Relaxed structures from a DFT study of an O vacancy in amorphous InGaZnO4

They can include metastable forms and reference structures, such as a clean host or a free molecule. Learned potentials proposed many of the starting structures, and made any amorphous part.

A periodic cell (Ga24In24O95Zn24), relaxed in HSE06:
167
Lattice="12.9318 0 0 0 12.9318 0 0 0 12.9318" pbc="T T T"
O 10.515 7.898 0.027
In 7.695 3.419 0.204
O 4.637 8.596 0.163
Zn 2.76 8.995 0.225
O 7.902 1.351 0.327
Zn 11.099 6.141 0.431
O 0.104 6.348 0.402
In 6.376 7.121 0.364
O 1.703 11.946 0.474
O 2.492 1.628 0.583
Ga 3.25 5.492 0.711
O 7.715 5.474 0.762
O 4.934 0.92 0.864
Ga 1.312 2.98 0.888
Ga 0.313 10.871 1.043
O 1.136 9.18 1.098
In 5.629 10.16 1.183
In 10.967 3.309 1.382
O 4.885 5.887 1.352
Ga 8.672 11.624 1.62
Zn 3.009 12.844 1.593
Ga 0.566 7.55 1.692
O 2.24 4.296 1.778
Zn 10.416 8.632 1.799
O 6.81 8.601 1.933
O 12.828 2.667 2.004
O 8.965 3.258 2.014
O 6.854 11.773 1.959
O 10.796 5.317 2.203
O 4.152 11.261 2.346
O 2.003 6.671 2.449
O 9.53 10.206 2.447
O 9.674 12.902 2.522
In 8.723 5.402 2.582
O 12.618 11.041 2.754
O 12.175 8.076 2.871
In 5.451 0.119 2.987
Zn 5.4 5.415 3.062
O 9.38 7.433 3.119
O 3.234 0.77 3.323
In 8.753 1.595 3.252
O 6.688 1.732 3.388
Ga 1.488 4.951 3.376
Zn 10.876 11.583 3.435
In 8.001 8.947 3.582
O 2.405 9.086 3.81
Zn 0.419 9.614 3.824
Ga 12.853 2.36 3.859
Zn 3.3 2.598 3.919
O 7.125 5.021 3.862
Ga 2.888 7.365 3.931
In 11.138 6.52 3.991
Ga 3.666 10.462 3.959
O 11.053 2.636 4.111
O 1.514 3.241 4.172
O 4.596 3.921 4.168
O 12.775 5.24 4.198
O 4.645 6.901 4.174
O 0.302 0.7 4.545
O 5.229 9.669 4.459
Ga 2.067 0.268 4.793
In 6.461 3.181 4.88
O 9.49 5.208 4.852
O 2.236 5.886 4.919
O 2.596 11.484 5.037
O 5.387 12.469 5.012
O 8.178 10.312 5.061
O 8.607 2.379 5.271
O 7.228 7.565 5.311
O 10.663 11.918 5.319
Ga 10.106 3.529 5.395
Ga 5.414 8.145 5.473
Zn 4.264 5.422 5.583
Ga 7.756 5.767 5.631
O 0.292 9.576 5.72
Zn 6.453 10.985 5.656
O 3.023 1.508 5.832
Ga 0.554 5.522 5.934
O 11.737 6.851 5.996
Zn 12.156 12.749 6.099
O 6.243 4.838 6.342
Ga 9.398 11.057 6.401
Zn 1.611 10.752 6.584
In 4.753 0.598 6.654
O 6.217 2.12 6.709
O 4.249 7.394 6.723
Zn 8.013 1.218 6.756
O 0.521 3.886 6.813
Ga 12.812 8.184 6.758
O 7.811 12.18 6.861
O 6.037 9.436 6.99
O 0.939 12.572 6.966
O 10.554 3.858 7.127
O 3.479 4.542 7.132
O 9.673 9.295 7.124
In 2.291 2.828 7.25
O 8.552 6.223 7.326
O 1.038 6.72 7.302
In 7.89 8.376 7.264
In 10.584 5.95 7.789
Zn 2.9 6.27 7.943
In 5.269 3.749 8.017
O 11.678 1.023 8.107
In 4.289 8.992 8.132
O 2.534 10.038 8.064
O 10.275 11.579 8.073
In 12.141 3.08 8.24
O 4.05 1.947 8.313
O 5.107 12.411 8.352
O 12.497 8.746 8.45
O 8.504 1.11 8.729
Zn 10.796 9.765 8.711
In 0.607 0.135 8.918
Ga 10.179 0.245 8.919
In 7.098 12.283 8.877
O 1.198 2.331 8.987
Zn 12.764 6.639 9.149
O 7.298 7.762 9.143
Zn 7.7 5.859 9.258
O 3.045 7.592 9.291
O 6.653 4.172 9.534
Ga 4.39 0.724 9.73
O 3.973 4.451 9.711
In 1.305 9.446 9.664
O 0.185 11.236 9.8
O 7.708 10.696 9.963
Zn 7.458 2.338 10.063
O 11.324 3.205 10.145
O 5.12 9.344 10.06
O 0.991 5.384 10.265
O 9.364 5.919 10.349
O 3.116 12.366 10.3
Ga 6.916 9.079 10.374
O 6.23 0.756 10.455
In 2.223 3.653 10.568
O 10.225 9.323 10.553
O 10.255 12.711 10.716
O 0.182 7.944 10.863
O 0.144 0.718 11.011
Ga 10.011 4.311 10.952
Ga 5.219 4.566 11.05
Zn 4.104 10.825 11.01
O 3.495 1.832 11.085
In 4.044 7.721 11.077
Zn 9.252 10.885 11.16
Zn 12.009 11.931 11.24
O 8.675 3.122 11.299
O 2.669 9.523 11.286
O 5.546 6.315 11.446
Zn 9.27 7.662 11.35
Ga 12.16 2.303 11.541
Ga 0.96 6.501 11.712
In 2.035 0.349 11.827
Zn 11.735 8.979 11.792
O 7.543 8.367 11.941
O 0.725 3.226 12.098
O 5.837 3.228 12.192
O 5.431 11.264 12.341
Zn 9.533 0.73 12.387
O 3.458 4.119 12.381
O 2.622 6.817 12.475
In 6.505 0.029 12.601
O 10.845 4.466 12.552
O 11.963 10.706 12.691
O 8.64 11.802 12.733
Ga 4.219 2.359 12.772
O 11.09 1.718 12.893

A periodic cell (Ga24In24O95Zn24), relaxed in r2SCAN:
167
Lattice="12.9318 0 0 0 12.9318 0 0 0 12.9318" pbc="T T T"
O 11.097 1.681 0.018
In 7.713 3.455 0.192
O 4.435 8.712 0.241
Zn 2.718 9.685 0.203
O 7.909 1.378 0.349
O 0.12 6.246 0.305
Zn 11.101 6.115 0.423
In 6.383 7.128 0.383
O 1.79 11.667 0.44
O 2.391 1.447 0.597
O 7.762 5.52 0.729
Ga 3.214 5.463 0.784
O 4.995 1.004 0.886
Ga 1.435 2.995 0.853
O 1.044 9.133 0.914
Ga 0.186 10.795 1.003
In 5.607 10.207 1.118
O 4.897 5.84 1.325
In 11.02 3.294 1.452
Ga 0.594 7.503 1.558
Ga 8.666 11.621 1.585
Zn 10.442 8.632 1.747
Zn 2.807 12.795 1.711
O 6.802 8.644 1.871
O 6.828 11.817 1.878
O 0.001 2.703 2.006
O 8.97 3.293 2.003
O 2.343 4.193 1.963
O 10.868 5.33 2.231
O 4.1 11.31 2.296
O 2.004 6.616 2.371
O 9.553 10.21 2.395
O 9.666 12.895 2.499
In 8.751 5.414 2.576
O 12.596 11.045 2.725
O 12.219 8.063 2.778
In 5.383 0.175 2.935
O 9.387 7.454 3.05
Zn 5.348 5.385 3.075
In 8.685 1.589 3.17
O 6.633 1.786 3.342
O 3.152 0.799 3.356
Ga 1.464 4.938 3.428
Zn 10.866 11.6 3.447
In 8.013 8.971 3.535
O 2.401 9.092 3.684
Ga 12.881 2.324 3.846
O 7.109 5.034 3.839
Ga 2.932 7.375 3.808
Zn 0.405 9.57 3.756
Zn 3.252 2.643 3.915
Ga 3.665 10.462 3.907
O 11.078 2.684 3.995
In 11.148 6.579 4
O 4.688 6.973 4.051
O 1.463 3.268 4.337
O 4.549 3.955 4.252
O 12.829 5.389 4.365
O 5.271 9.721 4.359
O 0.279 0.673 4.566
O 9.483 5.209 4.822
Ga 2.039 0.247 4.9
In 6.44 3.203 4.869
O 2.351 5.896 4.886
O 8.19 10.394 4.978
O 2.621 11.46 5.021
O 5.401 12.503 4.964
O 8.618 2.377 5.214
O 7.27 7.599 5.242
Ga 10.125 3.523 5.324
O 10.676 11.958 5.321
Ga 5.45 8.19 5.373
Ga 7.749 5.784 5.588
Zn 6.453 11.01 5.604
Zn 4.239 5.555 5.717
O 0.289 9.588 5.651
O 3.062 1.491 5.864
Ga 0.822 5.483 6.002
O 11.348 7.153 5.989
Zn 12.155 12.761 6.179
O 6.232 4.87 6.338
Ga 9.378 11.102 6.369
Zn 1.635 10.687 6.54
O 4.373 7.367 6.622
In 4.807 0.586 6.65
Zn 8.062 1.246 6.715
O 6.254 2.137 6.716
Ga 12.676 8.221 6.68
O 7.792 12.22 6.823
O 0.603 3.902 6.923
O 6.034 9.482 6.938
O 1.015 12.554 6.923
O 10.607 3.837 7.058
O 9.618 9.371 7.125
In 7.864 8.399 7.231
In 2.332 2.788 7.287
O 3.43 4.587 7.256
O 8.52 6.223 7.299
O 0.903 6.786 7.276
In 10.582 5.956 7.657
In 5.304 3.77 7.979
O 2.572 9.999 8.022
O 11.763 1 8.079
In 4.284 8.836 8.09
O 10.252 11.628 8.06
O 4.109 1.99 8.342
In 12.165 3.073 8.262
O 12.433 8.791 8.402
O 5.127 12.415 8.381
O 8.544 1.158 8.687
Zn 2.747 5.845 8.669
Zn 10.757 9.814 8.694
In 0.785 0.081 8.934
Ga 10.229 0.295 8.906
In 7.149 12.294 8.858
O 1.254 2.269 9.041
Zn 12.655 6.694 9.068
O 7.28 7.769 9.12
Zn 7.767 5.893 9.201
O 3.029 7.574 9.349
O 6.671 4.231 9.521
In 1.28 9.401 9.571
Ga 4.423 0.746 9.723
O 3.954 4.484 9.82
O 0.158 11.205 9.751
Zn 7.497 2.331 10.016
O 5.1 9.345 10.025
O 7.707 10.699 9.97
O 1.154 5.34 10.062
O 2.983 12.423 10.105
O 11.33 3.165 10.168
O 6.273 0.787 10.442
O 9.362 5.925 10.371
Ga 6.897 9.078 10.355
O 10.218 9.318 10.532
In 2.242 3.509 10.647
O 10.244 12.753 10.706
O 0.172 7.839 10.77
Zn 4.096 10.893 10.761
Ga 10.02 4.307 10.953
Ga 5.38 4.68 10.969
O 0.164 0.67 11.052
O 3.566 1.754 11.142
In 3.952 7.841 11.219
O 2.623 9.644 11.199
Zn 9.262 10.874 11.16
Zn 11.982 11.918 11.171
O 8.671 3.111 11.269
O 5.54 6.424 11.449
Zn 9.251 7.662 11.361
Ga 12.158 2.243 11.58
Ga 0.995 6.399 11.609
Zn 11.76 8.929 11.72
In 2.064 0.228 11.844
O 7.534 8.417 11.946
O 0.675 3.254 12.11
O 5.811 3.36 12.194
O 5.279 11.359 12.26
Zn 9.523 0.761 12.373
O 2.637 6.631 12.388
In 6.514 0.035 12.59
O 3.218 3.916 12.598
O 10.774 4.431 12.594
O 11.871 10.689 12.622
O 8.603 11.818 12.692
Ga 4.273 2.365 12.802
O 10.548 7.876 12.917

A periodic cell (Ga24In24O95Zn24), relaxed in HSE06:
167
Lattice="12.9318 0 0 0 12.9318 0 0 0 12.9318" pbc="T T T"
In 7.703 3.449 0.19
O 4.461 8.701 0.231
Zn 2.735 9.661 0.19
O 7.874 1.381 0.289
O 0.121 6.306 0.285
Zn 11.121 6.128 0.444
In 6.377 7.114 0.384
O 1.83 11.678 0.414
O 2.365 1.453 0.554
Ga 3.221 5.443 0.769
O 7.735 5.494 0.759
O 4.943 0.959 0.871
Ga 1.412 2.988 0.852
O 1.092 9.155 0.981
Ga 0.241 10.817 1.006
In 5.618 10.181 1.149
O 4.885 5.846 1.335
In 11.005 3.304 1.419
Ga 0.6 7.521 1.569
Ga 8.646 11.628 1.597
Zn 2.957 12.826 1.614
Zn 10.436 8.63 1.749
O 2.294 4.216 1.943
O 6.804 8.623 1.883
O 6.824 11.804 1.907
O 12.896 2.691 1.989
O 8.979 3.27 2
O 10.864 5.321 2.243
O 4.121 11.292 2.315
O 1.97 6.622 2.417
O 9.532 10.207 2.386
O 9.648 12.906 2.49
In 8.756 5.399 2.577
O 12.599 11.047 2.712
O 12.208 8.063 2.776
In 5.431 0.16 2.964
O 9.382 7.442 3.047
Zn 5.357 5.4 3.083
In 8.741 1.605 3.225
O 3.224 0.827 3.314
O 6.681 1.763 3.359
Ga 1.438 4.949 3.433
Zn 10.844 11.568 3.389
In 8.017 8.95 3.539
O 2.399 9.083 3.744
Ga 12.868 2.296 3.82
O 7.122 5.024 3.837
Ga 2.919 7.364 3.838
Zn 0.404 9.578 3.756
Zn 3.242 2.676 3.897
Ga 3.661 10.454 3.918
O 11.074 2.644 4.038
In 11.143 6.587 4.002
O 4.675 6.967 4.064
O 4.567 3.95 4.242
O 1.438 3.258 4.299
O 12.819 5.404 4.391
O 5.256 9.711 4.378
O 0.331 0.639 4.49
Ga 2.102 0.268 4.79
O 9.486 5.204 4.82
In 6.446 3.201 4.854
O 2.348 5.872 4.9
O 8.18 10.365 4.978
O 2.638 11.485 5.025
O 5.411 12.5 4.978
O 8.632 2.383 5.242
O 7.264 7.587 5.244
Ga 10.136 3.532 5.342
O 10.651 11.918 5.267
Ga 5.448 8.18 5.379
Ga 7.753 5.777 5.586
Zn 6.448 10.989 5.612
Zn 4.243 5.545 5.729
O 0.261 9.653 5.651
O 3.039 1.481 5.864
Ga 0.824 5.498 6.016
O 11.305 7.229 5.964
Zn 12.211 12.601 6.013
O 6.253 4.844 6.331
Ga 9.371 11.096 6.363
In 4.79 0.591 6.638
O 4.384 7.354 6.626
Zn 1.651 10.716 6.552
Zn 8.039 1.235 6.723
O 6.239 2.128 6.685
Ga 12.647 8.275 6.667
O 7.807 12.207 6.829
O 0.635 3.924 6.948
O 6.024 9.46 6.947
O 0.931 12.533 6.953
O 10.636 3.89 7.054
O 0.857 6.84 7.235
In 7.847 8.388 7.229
O 9.572 9.393 7.159
In 2.338 2.776 7.303
O 3.46 4.555 7.266
O 8.522 6.229 7.291
In 10.586 6.008 7.63
In 5.321 3.738 7.961
O 2.567 9.952 8.01
O 10.305 11.654 8.022
In 4.28 8.807 8.098
O 11.701 1.099 8.194
O 4.114 1.975 8.331
In 12.163 3.144 8.281
O 5.138 12.429 8.346
O 12.44 8.855 8.393
O 8.505 1.132 8.703
Zn 2.813 5.794 8.722
Zn 10.737 9.829 8.699
In 7.128 12.276 8.848
In 0.596 0.15 8.902
Ga 10.193 0.292 8.913
O 1.244 2.275 9.037
Zn 12.675 6.746 9.043
O 7.285 7.765 9.114
Zn 7.77 5.888 9.196
O 3.091 7.531 9.35
O 6.651 4.22 9.507
In 1.28 9.46 9.576
Ga 4.423 0.73 9.721
O 3.946 4.446 9.835
O 0.21 11.265 9.808
Zn 7.483 2.312 10.047
O 5.109 9.317 10.023
O 7.69 10.697 9.965
O 1.173 5.345 10.071
O 11.347 3.249 10.185
O 3.102 12.375 10.194
O 6.252 0.765 10.45
O 9.355 5.942 10.37
Ga 6.899 9.064 10.351
O 10.217 9.338 10.542
In 2.227 3.506 10.664
O 0.19 7.868 10.749
O 10.227 12.727 10.707
Zn 4.144 10.847 10.82
Ga 10.008 4.338 10.961
Ga 5.375 4.655 10.965
O 0.149 0.705 11.061
O 3.535 1.769 11.115
In 3.969 7.817 11.219
O 2.636 9.597 11.192
Zn 9.234 10.882 11.162
Zn 11.976 11.94 11.205
O 8.649 3.157 11.264
Zn 9.254 7.672 11.364
O 5.535 6.391 11.464
Ga 12.15 2.28 11.571
Ga 1.008 6.429 11.594
Zn 11.757 8.937 11.722
In 2.047 0.217 11.8
O 7.523 8.393 11.941
O 0.661 3.283 12.118
O 5.801 3.34 12.197
O 5.345 11.305 12.302
Zn 9.515 0.742 12.387
O 2.64 6.629 12.397
In 6.498 0.019 12.589
O 3.224 3.906 12.599
O 10.746 4.461 12.606
O 11.925 10.688 12.632
O 8.599 11.818 12.711
Ga 4.254 2.345 12.773
O 11.073 1.708 12.919
O 10.548 7.882 12.917
